Relaxed structures: amorphous Co67B23Si10

A learned potential made each cell by melting and quenching, and DFT then relaxed it at 0 K.

A cell of the glass, with its volume free (23 B, 67 Co and 10 Si atoms), relaxed in r2SCAN:
100
Lattice="9.8492 0 0 0 9.8492 0 0 0 9.8492" pbc="T T T"
Co 1.675 7.316 0.101
Co 8.045 2.108 0.298
Co 4.251 6.684 0.272
Co 5.598 8.788 0.332
Co 8.069 9.378 0.411
B 7.226 7.517 0.472
B 6.319 0.836 0.612
Co 2.52 4.789 0.852
Co 0.486 3.34 0.974
Co 2.285 1.599 1.113
B 5.381 4.873 1.094
Co 3.202 8.887 1.063
B 6.899 3.768 1.209
Co 0.521 9.49 1.398
B 9.566 1.539 1.459
Si 0.478 5.985 1.564
Co 4.261 3.238 1.691
B 2.856 6.736 1.718
Si 4.496 0.851 1.876
Co 8.234 5.181 1.948
Co 6.196 6.694 1.851
Co 8.509 7.762 2.149
Co 6.451 2.022 2.179
B 4.522 7.671 2.191
B 2.094 3.388 2.437
Co 8.242 0.561 2.6
Co 6.161 9.164 2.572
B 2.051 0.086 2.711
Co 4.27 5.554 2.65
Co 1.65 7.91 2.789
Co 0.686 1.686 3.162
Co 0.05 4.092 3.247
Co 6.228 4.192 3.223
Co 1.963 5.517 3.216
Co 3.751 9.102 3.425
Co 3.094 1.746 3.459
B 5.017 2.356 3.504
B 3.803 3.872 3.559
B 3.349 7.075 3.642
Si 9.785 8.991 3.649
Si 8.183 2.636 3.83
Si 7.316 6.3 3.783
Co 9.584 6.534 4.001
Co 5.339 7.302 4.148
Co 7.557 8.661 4.443
Co 2.083 3.588 4.502
B 5.516 9.205 4.517
Co 6.48 1.215 4.589
Co 9.024 0.754 4.921
Co 1.84 9.688 4.925
B 0.643 4.897 5.023
Si 1.709 7.213 5.02
Co 3.521 5.556 5.139
Co 4.239 0.717 5.19
Co 8.257 4.633 5.178
Co 4.609 3.195 5.298
B 6.628 3.352 5.323
Co 5.836 5.318 5.411
Co 0.148 2.789 5.481
Co 3.729 8.114 5.729
Co 9.615 8.409 5.919
Co 2.333 1.925 6.023
Co 7.492 6.963 6.06
Co 7.85 2.19 6.522
Co 0.386 6.218 6.529
Co 5.77 9.069 6.514
B 9.726 4.352 6.68
Si 7.938 9.63 6.732
Si 5.596 1.6 6.828
Co 1.926 4.164 6.804
B 4.225 4.685 6.851
Co 0.442 0.81 6.961
Co 3.357 0.258 7.243
Co 1.816 8.295 7.172
Co 6.169 3.92 7.323
Co 3.957 2.833 7.644
Si 5.554 6.32 7.595
B 8.81 7.192 7.599
Co 8.218 5.232 7.663
Co 2.874 6.219 7.655
Co 9.577 3.019 8.141
B 8.57 1.192 8.285
B 0.631 7.101 8.295
Co 4.268 8.227 8.306
B 7.454 2.758 8.357
Co 7.055 7.915 8.353
Co 9.521 8.908 8.445
Co 6.667 0.621 8.502
Co 1.968 2.149 8.483
B 2.498 4.14 8.762
Co 0.807 5.164 8.799
Co 4.442 4.704 9.015
Co 2.024 9.586 9.084
Co 4.191 0.936 9.399
Co 0.281 1.108 9.491
Co 5.787 2.799 9.591
Co 6.669 5.562 9.613
B 3.513 2.935 9.67
Si 8.601 4.362 9.728
Co 8.947 6.78 9.666

A cell of the glass, with its volume free (23 B, 67 Co and 10 Si atoms), relaxed in r2SCAN:
100
Lattice="9.8542 0 0 0 9.8542 0 0 0 9.8542" pbc="T T T"
B 3.807 9.225 0.04
Co 2.36 3.442 0.206
Co 7.277 2.428 0.311
Co 9.711 9.272 0.27
B 0.857 1.452 0.489
Co 0.103 3.342 0.513
Co 6.305 6.247 0.461
Co 8.052 4.734 0.643
Si 4.105 7.197 0.633
Co 5.218 0.898 0.733
Co 2.904 1.22 0.657
Co 1.65 5.603 0.72
Co 4.179 5.012 0.755
Co 1.862 7.994 0.878
Co 9.284 6.818 1.127
Si 6.023 4.044 1.437
Co 5.906 8.488 1.369
B 6.997 0.662 1.681
Co 8.988 1.415 1.682
Co 4.088 2.855 2.006
B 8.266 3.327 2.002
B 2.71 4.438 2.007
Co 3.605 9.13 2.04
Co 1.258 0.284 2.094
Co 8.201 8.985 2.082
B 0.263 8.364 2.153
Co 1.484 2.701 2.406
B 1.061 6.73 2.452
Co 9.838 4.839 2.57
Si 7.698 5.771 2.593
Co 3.047 6.433 2.558
Co 6.518 2.302 2.692
Co 5.46 6.091 3.046
B 4.697 7.934 3.154
Co 5.612 0.158 3.286
B 9.347 2.6 3.274
Co 3.127 1.19 3.398
Si 6.863 7.907 3.468
Co 9.238 7.222 3.646
Co 1.8 8.411 3.589
B 9.58 9.303 3.642
Co 8.133 0.877 3.896
Co 3.049 4.15 3.905
Co 7.857 3.908 3.967
B 3.776 9.14 4.144
Si 4.748 2.642 4.268
Co 0.703 1.126 4.362
Co 1.356 6.026 4.488
Co 0.686 3.638 4.574
B 9.238 5.367 4.673
Si 3.652 6.384 4.75
Co 7.283 6.135 4.938
B 2.386 0.152 4.991
B 8.845 2.456 5.025
B 6.586 0.195 5.053
Co 5.426 8.186 5.164
Co 6.674 2.254 5.329
Co 5.215 4.65 5.344
Co 8.079 8.695 5.276
Co 4.544 0.607 5.55
Co 0.579 8.542 5.516
Co 2.642 2.155 5.624
Co 3.033 8.459 5.966
B 0.638 4.94 6.118
Si 8.746 0.779 6.309
Co 8.446 4.271 6.299
Co 2.772 4.375 6.328
Co 9.31 6.648 6.358
Co 0.319 2.668 6.694
B 6.442 3.774 6.743
Co 1.33 0.491 6.786
Co 1.897 6.51 6.775
Co 4.399 6.615 6.879
Co 4.804 2.61 6.997
Si 7.197 7.758 7.035
Co 6.397 0.011 7.062
B 4.66 8.722 7.052
Co 6.515 5.723 7.167
B 4.763 4.616 7.394
B 1.388 8.403 7.389
Co 7.377 2.187 7.607
Co 9.161 8.855 7.756
Co 2.377 2.317 8.037
Co 0.846 4.63 8.12
Co 4.124 0.465 8.214
Co 3.122 7.905 8.438
Co 3.125 5.283 8.523
Co 8.357 6.166 8.504
B 5.897 1.391 8.634
Si 8.641 3.677 8.557
Co 9.552 1.385 8.686
B 5.049 5.941 8.746
Co 5.6 8.056 8.718
Co 0.732 7.127 8.807
Co 6.219 4.157 8.865
Co 1.749 9.77 9.003
Co 4.479 2.766 9.362
Co 7.416 0.235 9.467
B 9.764 5.318 9.738
Si 7.769 7.958 9.745

A cell of the glass, with its volume free (23 B, 67 Co and 10 Si atoms), relaxed in r2SCAN:
100
Lattice="9.8696 0 0 0 9.8696 0 0 0 9.8696" pbc="T T T"
Si 1.755 1.501 0.023
Co 1.361 8.96 0.109
Co 5.996 2.675 0.554
Co 6.113 5.268 0.742
B 3.379 9.285 0.653
Co 7.372 9.251 0.74
Co 9.539 0.531 0.79
Si 4.263 1.318 0.974
B 4.477 3.906 1.002
Si 9.3 7.792 1.021
B 7.286 1.288 1.202
Co 8.313 2.973 1.236
Co 2.39 3.587 1.22
B 0.297 4.066 1.181
Co 8.526 5.421 1.164
Co 3.159 7.337 1.333
Co 1.126 5.846 1.487
B 5.025 6.762 1.599
Co 5.142 8.836 1.605
Co 7.085 7.226 1.815
Co 2.361 0.739 2.026
Co 0.575 2.316 2.075
Co 4.012 5.149 2.538
Co 1.143 8.374 2.495
B 3.344 8.91 2.494
Co 6.469 3.966 2.586
Co 5.873 1.234 2.699
Co 3.981 2.725 2.811
B 6.745 9.14 2.8
Co 8.31 0.991 2.854
B 5.87 5.952 2.996
Co 9.245 4.286 3.132
B 7.58 5.622 3.116
Co 9.308 6.703 3.23
Si 2.146 6.573 3.433
Co 1.776 4.227 3.527
Co 4.382 7.397 3.583
B 5.036 9.374 3.591
Co 0.632 0.356 3.714
Si 8.763 8.817 3.677
B 9.662 2.205 3.843
Co 2.075 2.022 4.236
Co 7.621 2.846 4.162
Co 6.989 7.419 4.205
Co 2.946 9.462 4.31
Co 6.865 0.128 4.646
B 3.402 3.487 4.645
Co 5.345 3.914 4.607
Co 4.494 1.27 4.663
B 8.768 7.124 5.128
Co 0.763 8.135 5.126
Co 3.336 5.463 5.17
Co 0.65 5.678 5.152
Co 9.686 3.476 5.29
Si 5.509 6.159 5.295
Co 7.889 5.265 5.369
Co 8.834 1.172 5.483
Co 5.139 8.743 5.628
Si 3.024 7.674 5.689
Co 6.366 2.134 5.845
Co 1.373 0.562 6.007
Co 1.887 3.816 6.211
Si 8.784 8.989 6.335
Co 4.046 2.648 6.501
B 5.115 0.724 6.828
Co 6.888 7.356 6.83
Co 6.008 4.483 6.937
B 0.323 2.554 7.003
Co 9.287 6.889 6.99
Co 1.884 6.264 7.126
Co 3.346 9.642 7.079
Co 6.983 0.113 7.21
Co 8.189 2.729 7.166
Co 4.5 6.705 7.261
Co 9.695 4.648 7.452
Si 3.593 4.655 7.515
B 7.745 5.516 7.467
Si 1.158 8.542 7.598
B 5.35 8.565 7.651
Co 2.077 2.057 7.795
Co 9.854 0.78 7.932
B 4.005 1.363 8.137
Co 5.91 2.282 8.095
B 6.057 5.739 8.518
B 6.848 8.654 8.706
Co 8.861 8.762 8.71
Co 3.181 8.024 8.81
B 5.465 4.11 9.007
Co 7.626 4.141 8.985
Co 1.727 4.568 9.021
Co 0.396 6.682 9.111
Co 5.176 0.019 9.154
Co 7.806 1.332 9.175
Co 9.853 2.813 9.228
Co 3.772 3.019 9.152
Co 7.745 6.708 9.16
B 9.582 4.814 9.477
Co 5.476 7.447 9.522
Co 3.951 5.536 9.613
B 2.2 6.445 9.738

A cell of the glass, with its volume free (23 B, 67 Co and 10 Si atoms), relaxed in r2SCAN:
100
Lattice="9.858 0 0 0 9.858 0 0 0 9.858" pbc="T T T"
Co 4.487 0.933 0.14
Co 2.726 4.426 0.226
Co 1.842 8.216 0.246
B 5.146 2.935 0.271
Co 8.465 9.781 0.428
B 2.871 9.778 0.627
Co 7.031 5.568 0.722
B 9.593 7.855 0.677
Co 9.075 2.24 0.879
B 3.498 2.583 0.948
Co 0.918 0.547 0.955
Co 1.063 6.141 1.105
Co 4.319 8.569 1.428
Co 1.574 2.813 1.789
Co 9.424 4.498 1.792
B 7.527 1.52 1.946
Co 7.092 3.492 1.879
Co 4.593 4.148 1.897
B 8.448 8.543 1.972
Si 6.286 7.306 2.086
Co 6.631 9.602 2.121
Si 2.631 7.365 2.234
Co 3.209 0.97 2.277
Co 5.484 1.883 2.27
Co 8.544 6.605 2.297
Si 2.536 4.967 2.5
Co 0.545 8.135 2.642
B 6.205 5.176 2.653
Co 8.938 0.445 2.901
B 4.759 9.851 2.853
Si 9.318 2.691 3.047
B 0.477 5.978 3.046
Si 1.292 0.515 3.211
Co 4.372 6.296 3.28
Si 3.468 2.837 3.553
Co 8.109 4.523 3.75
Co 3.023 8.819 3.932
Co 0.962 4.209 3.976
Co 5.431 8.392 3.99
Co 7.941 8.421 3.994
Co 5.616 3.775 4.119
Co 7.38 2.021 4.168
Co 6.81 6.324 4.19
Co 4.979 1.107 4.488
Co 1.89 6.67 4.489
Co 9.252 6.473 4.756
Co 0.202 1.776 4.915
Co 3.409 4.749 4.918
Co 0.414 9.001 4.855
B 8.539 0.369 4.953
Co 2.584 1.058 5.011
B 3.841 7.258 4.964
B 2.047 3.071 5.262
B 6.593 7.938 5.528
Co 6.698 0.083 5.71
B 6.081 2.469 5.839
Si 9.366 3.793 5.763
Co 7.2 4.427 6.009
Co 5.269 6.216 5.97
Co 4.003 2.64 6.135
B 5.205 4.21 6.076
Co 4.398 9.041 6.074
B 7.345 6.491 6.24
Co 1.531 4.845 6.319
Co 8.473 8.208 6.445
Co 0.775 7.31 6.515
Co 7.974 2.028 6.575
Co 2.129 9.266 6.648
Si 0.01 0.393 6.76
Co 3.103 6.953 6.8
Co 1.619 2.249 7.015
Co 9.038 5.744 7.143
B 3.368 0.942 7.204
Co 3.764 4.784 7.468
Co 6.126 8.138 7.464
Co 5.417 0.924 7.554
B 0.347 4.099 7.733
Co 5.886 3.246 7.83
B 4.798 6.602 7.91
Co 7.781 0.149 7.97
Co 6.756 5.671 8.082
B 2.019 3.881 8.215
B 1.976 7.952 8.167
Co 8.28 3.688 8.376
Co 1.376 5.961 8.483
Co 3.908 8.773 8.538
Co 3.586 2.563 8.576
Co 0.068 8.704 8.553
Co 9.641 1.604 8.656
Co 2.07 0.529 8.755
Si 7.848 7.742 8.892
Co 4.951 4.877 9.452
Si 3.333 6.612 9.541
Co 9.023 5.988 9.568
Co 6.198 9.362 9.583
Co 6.88 1.826 9.75
B 1.821 2.381 9.655
Co 0.466 3.905 9.654
B 6.683 3.858 9.656
Co 5.565 7.174 9.68
